Relaxed surfaces of SbSe7Y6Ca2 (Fm-3m)

Miller indices refer to the conventional cell with roughly a = 11.7 Å. A slab's termination, or an adsorbate's site, needn't be the most stable one. Unless it was free, the lattice is the bulk crystal's, which may come from another functional.

A (100) slab (4 Ca, 2 Sb, 14 Se and 12 Y atoms), relaxed in r2SCAN with the first 16 atoms held:
32
Lattice="8.2801 0 0 0 8.2801 0 0 0 24.1764" pbc="T T F"
Y 4.14 4.14 10.483
Ca 4.14 0 10.577
Se 2.07 2.07 10.577
Se 6.21 2.07 10.577
Ca 0 4.14 10.577
Se 2.07 6.21 10.577
Se 6.21 6.21 10.577
Y 0 0 10.671
Se 0 0 13.505
Se 4.14 0 13.505
Y 2.004 2.004 13.505
Y 6.277 2.004 13.505
Se 0 4.14 13.505
Sb 4.14 4.14 13.505
Y 2.004 6.277 13.505
Y 6.277 6.277 13.505
Sb 0 0 7.294
Se 4.14 4.14 7.43
Se 4.14 0 7.595
Se 0 4.14 7.595
Y 2.111 2.111 7.838
Y 6.169 2.111 7.838
Y 2.111 6.169 7.838
Y 6.169 6.169 7.838
Y 0 0 16.202
Y 4.14 4.14 16.338
Ca 4.14 0 16.355
Ca 0 4.14 16.355
Se 2.063 2.063 16.534
Se 6.217 2.063 16.534
Se 2.063 6.217 16.534
Se 6.217 6.217 16.534
